Relaxed structures from a DFT study of SiH2Cl2 adsorbed on TiN(111), with a full layer of O in the places of the next N, and H on one O in three

They can include metastable forms and reference structures, such as a clean host or a free molecule. Learned potentials proposed many of the starting structures, and made any amorphous part.

A slab (Cl2H6N36O24SiTi48), relaxed in r2SCAN+rVV10 with the first 48 atoms held:
117
Lattice="10.3475 0 0 -5.1737 8.9612 0 0 0 31" pbc="T T F"
O 1.725 0 5
O 6.898 0 5
O -0.862 1.494 5
O 4.311 1.494 5
O 1.725 2.987 5
O 6.898 2.987 5
O -0.862 4.481 5
O 4.311 4.481 5
O -3.449 5.974 5
O 1.725 5.974 5
O -0.862 7.468 5
O 4.311 7.468 5
Ti 3.449 0 5.95
Ti 8.623 0 5.95
Ti 0.862 1.494 5.95
Ti 6.036 1.494 5.95
Ti -1.725 2.987 5.95
Ti 3.449 2.987 5.95
Ti 0.862 4.481 5.95
Ti 6.036 4.481 5.95
Ti -1.725 5.974 5.95
Ti 3.449 5.974 5.95
Ti -4.311 7.468 5.95
Ti 0.862 7.468 5.95
N 0 0 7.17
N 5.174 0 7.17
N 2.587 1.494 7.17
N 7.761 1.494 7.17
N 0 2.987 7.17
N 5.174 2.987 7.17
N -2.587 4.481 7.17
N 2.587 4.481 7.17
N 0 5.974 7.17
N 5.174 5.974 7.17
N -2.587 7.468 7.17
N 2.587 7.468 7.17
Ti 1.725 0 8.389
Ti 6.898 0 8.389
Ti -0.862 1.494 8.389
Ti 4.311 1.494 8.389
Ti 1.725 2.987 8.389
Ti 6.898 2.987 8.389
Ti -0.862 4.481 8.389
Ti 4.311 4.481 8.389
Ti -3.449 5.974 8.389
Ti 1.725 5.974 8.389
Ti -0.862 7.468 8.389
Ti 4.311 7.468 8.389
N 0.86 1.498 9.616
N 6.034 1.498 9.615
N -1.72 2.988 9.616
N 3.453 2.988 9.616
N 0.86 4.477 9.614
N 6.034 4.477 9.614
N -1.726 5.979 9.616
N 3.448 5.978 9.616
N -4.307 7.468 9.616
N 0.866 7.468 9.616
N -1.727 8.958 9.613
N 3.447 8.957 9.613
Ti 0 0 10.838
Ti 2.585 1.493 10.838
Ti 7.76 1.492 10.836
Ti -2.587 4.481 10.839
Ti 2.586 4.479 10.839
Ti -0.001 5.973 10.839
Ti 5.173 5.973 10.839
Ti -0.001 8.96 10.837
Ti 0.001 2.989 10.857
Ti 5.175 2.99 10.857
Ti -2.586 7.47 10.858
Ti 2.588 7.469 10.856
N -0.858 1.502 12.067
N 4.316 1.501 12.066
N 1.711 2.987 12.07
N 6.885 2.988 12.068
N -0.856 4.471 12.071
N 4.319 4.471 12.07
N -3.444 5.982 12.071
N 1.729 5.982 12.069
N -0.875 7.467 12.07
N 4.298 7.468 12.07
N 1.731 8.949 12.068
N -3.443 8.951 12.069
Ti 0.904 1.424 13.25
Ti 6.076 1.426 13.247
Ti 3.372 2.989 13.245
Ti 8.541 2.987 13.247
Ti 3.491 0.069 13.255
Ti 8.664 0.072 13.256
Ti 0.904 4.551 13.259
Ti 6.077 4.552 13.264
Ti -1.684 5.905 13.256
Ti 3.49 5.904 13.251
Ti 0.781 7.469 13.251
Ti 5.956 7.469 13.251
O 2.589 1.491 14.281
O 7.758 1.49 14.27
O 2.585 4.475 14.276
O 7.76 4.476 14.272
O 0 5.971 14.274
O 5.172 5.973 14.273
O -0.001 8.959 14.267
O 5.169 8.959 14.267
O -0.005 2.982 14.385
O 5.173 2.985 14.373
O -2.588 7.469 14.383
O 2.585 7.466 14.384
H 5.153 2.917 15.336
H -0.041 2.974 15.347
H -2.604 7.511 15.347
H 2.581 7.466 15.346
H 2.129 2.952 16.53
Cl 1.509 0.2 17.228
Cl 4.572 1.578 17.254
Si 2.566 1.929 17.493
H 2.366 2.345 18.892

A slab (Cl2H6N36O24SiTi48), relaxed in rev-vdW-DF2 with the first 48 atoms held:
117
Lattice="10.362 0 0 -5.181 8.9737 0 0 0 31.0434" pbc="T T F"
O 1.727 0 5.007
O 6.908 0 5.007
O -0.863 1.496 5.007
O 4.317 1.496 5.007
O 1.727 2.991 5.007
O 6.908 2.991 5.007
O -0.863 4.487 5.007
O 4.317 4.487 5.007
O -3.454 5.982 5.007
O 1.727 5.982 5.007
O -0.863 7.479 5.007
O 4.317 7.479 5.007
Ti 3.454 0 5.958
Ti 8.635 0 5.958
Ti 0.863 1.496 5.958
Ti 6.045 1.496 5.958
Ti -1.727 2.991 5.958
Ti 3.454 2.991 5.958
Ti 0.863 4.487 5.958
Ti 6.045 4.487 5.958
Ti -1.727 5.982 5.958
Ti 3.454 5.982 5.958
Ti -4.317 7.479 5.958
Ti 0.863 7.479 5.958
N 0 0 7.18
N 5.181 0 7.18
N 2.591 1.496 7.18
N 7.772 1.496 7.18
N 0 2.991 7.18
N 5.181 2.991 7.18
N -2.591 4.487 7.18
N 2.591 4.487 7.18
N 0 5.982 7.18
N 5.181 5.982 7.18
N -2.591 7.479 7.18
N 2.591 7.479 7.18
Ti 1.727 0 8.401
Ti 6.908 0 8.401
Ti -0.863 1.496 8.401
Ti 4.317 1.496 8.401
Ti 1.727 2.991 8.401
Ti 6.908 2.991 8.401
Ti -0.863 4.487 8.401
Ti 4.317 4.487 8.401
Ti -3.454 5.982 8.401
Ti 1.727 5.982 8.401
Ti -0.863 7.479 8.401
Ti 4.317 7.479 8.401
N 0.862 1.5 9.629
N 6.043 1.5 9.629
N -1.722 2.993 9.629
N 3.458 2.993 9.629
N 0.862 4.484 9.628
N 6.043 4.484 9.627
N -1.728 5.987 9.629
N 3.452 5.987 9.629
N -4.313 7.479 9.629
N 0.867 7.479 9.629
N -1.729 8.97 9.627
N 3.451 8.97 9.627
Ti -0.001 0.001 10.851
Ti 5.18 0 10.851
Ti 2.59 1.496 10.852
Ti 7.771 1.496 10.852
Ti 0.001 2.993 10.873
Ti 5.182 2.994 10.871
Ti -2.59 4.487 10.854
Ti 2.591 4.487 10.854
Ti 0 5.982 10.855
Ti 5.181 5.982 10.852
Ti -2.589 7.48 10.871
Ti 2.591 7.48 10.871
N -0.858 1.505 12.082
N 4.323 1.505 12.081
N 1.714 2.991 12.085
N 6.896 2.991 12.084
N -0.857 4.477 12.087
N 4.323 4.477 12.085
N -3.447 5.99 12.082
N 1.732 5.991 12.085
N -0.876 7.477 12.084
N 4.304 7.477 12.081
N -3.448 8.964 12.081
N 1.732 8.963 12.082
Ti 3.495 0.068 13.27
Ti 8.676 0.068 13.268
Ti 0.904 1.424 13.269
Ti 6.085 1.426 13.266
Ti 3.373 2.99 13.268
Ti 8.555 2.99 13.269
Ti 0.904 4.557 13.277
Ti 6.085 4.558 13.273
Ti -1.688 5.914 13.275
Ti 3.491 5.914 13.27
Ti 0.784 7.479 13.27
Ti 5.969 7.479 13.258
O 5.179 -0.001 14.298
O 2.589 1.492 14.297
O 7.769 1.491 14.296
O 2.591 4.483 14.3
O 7.768 4.483 14.301
O -0.001 5.98 14.299
O 5.18 5.981 14.298
O 5.179 8.965 14.3
O -0.002 2.985 14.411
O 5.18 2.987 14.409
O -2.592 7.48 14.403
O 2.588 7.48 14.403
H -0.004 2.971 15.384
H 5.178 2.971 15.381
H -2.61 7.554 15.376
H 2.596 7.556 15.377
H 5.173 6.57 16.668
Cl -3.506 8.837 17.341
Cl 3.467 8.816 17.354
Si 5.17 7.683 17.643
H 5.177 7.255 19.062

A slab (Cl2H6N36O24SiTi48), relaxed in vdW-DF2 with the first 48 atoms held:
117
Lattice="10.6041 0 0 -5.3021 9.1834 0 0 0 31.7688" pbc="T T F"
O 1.768 0 5.124
O 7.069 0 5.124
O -0.883 1.531 5.124
O 4.418 1.531 5.124
O 1.768 3.061 5.124
O 7.069 3.061 5.124
O -0.883 4.592 5.124
O 4.418 4.592 5.124
O -3.535 6.122 5.124
O 1.768 6.122 5.124
O -0.883 7.653 5.124
O 4.418 7.653 5.124
Ti 3.534 0 6.098
Ti 8.837 0 6.098
Ti 0.883 1.531 6.098
Ti 6.186 1.531 6.098
Ti -1.768 3.061 6.098
Ti 3.534 3.061 6.098
Ti 0.883 4.592 6.098
Ti 6.186 4.592 6.098
Ti -1.768 6.122 6.098
Ti 3.534 6.122 6.098
Ti -4.418 7.653 6.098
Ti 0.883 7.653 6.098
N 0 0 7.348
N 5.302 0 7.348
N 2.651 1.531 7.348
N 7.953 1.531 7.348
N 0 3.061 7.348
N 5.302 3.061 7.348
N -2.651 4.592 7.348
N 2.651 4.592 7.348
N 0 6.122 7.348
N 5.302 6.122 7.348
N -2.651 7.653 7.348
N 2.651 7.653 7.348
Ti 1.768 0 8.597
Ti 7.069 0 8.597
Ti -0.883 1.531 8.597
Ti 4.418 1.531 8.597
Ti 1.768 3.061 8.597
Ti 7.069 3.061 8.597
Ti -0.883 4.592 8.597
Ti 4.418 4.592 8.597
Ti -3.535 6.122 8.597
Ti 1.768 6.122 8.597
Ti -0.883 7.653 8.597
Ti 4.418 7.653 8.597
N 0.882 1.536 9.852
N 6.184 1.536 9.852
N -1.762 3.063 9.853
N 3.54 3.062 9.853
N 0.881 4.588 9.852
N 6.184 4.588 9.851
N -1.769 6.127 9.852
N 3.533 6.127 9.852
N -4.413 7.654 9.852
N 0.888 7.653 9.852
N -1.77 9.179 9.85
N 3.532 9.179 9.85
Ti 0 0 11.095
Ti 5.302 0 11.096
Ti 2.649 1.531 11.097
Ti 7.952 1.531 11.096
Ti 0.002 3.064 11.133
Ti 5.304 3.064 11.131
Ti -2.651 4.592 11.1
Ti 2.652 4.592 11.099
Ti -0.001 6.122 11.1
Ti 5.301 6.122 11.097
Ti -2.649 7.655 11.131
Ti 2.652 7.655 11.131
N -0.879 1.538 12.364
N 4.423 1.538 12.364
N 1.756 3.061 12.367
N 7.059 3.061 12.366
N -0.878 4.583 12.369
N 4.423 4.583 12.367
N -3.529 6.128 12.364
N 1.771 6.129 12.366
N -0.894 7.652 12.366
N 4.407 7.652 12.363
N -3.529 9.176 12.362
N 1.772 9.175 12.364
Ti 3.583 0.08 13.583
Ti 8.884 0.08 13.581
Ti 0.931 1.447 13.582
Ti 6.234 1.45 13.579
Ti 3.441 3.061 13.58
Ti 8.744 3.061 13.581
Ti 0.931 4.673 13.59
Ti 6.232 4.675 13.586
Ti -1.72 6.042 13.587
Ti 3.58 6.043 13.583
Ti 0.792 7.654 13.581
Ti 6.098 7.654 13.568
O 5.3 0 14.607
O 2.651 1.527 14.606
O 7.951 1.526 14.606
O 2.651 4.589 14.61
O 7.95 4.589 14.61
O -0.001 6.12 14.609
O 5.301 6.122 14.609
O 5.3 9.175 14.608
O -0.001 3.055 14.725
O 5.301 3.058 14.723
O -2.65 7.654 14.715
O 2.648 7.655 14.717
H -0.004 3.042 15.696
H 5.299 3.044 15.693
H -2.661 7.712 15.686
H 2.65 7.712 15.687
H 5.311 6.73 17.115
Cl -3.599 9.017 17.72
Cl 3.582 8.985 17.744
Si 5.307 7.855 18.057
H 5.319 7.455 19.471
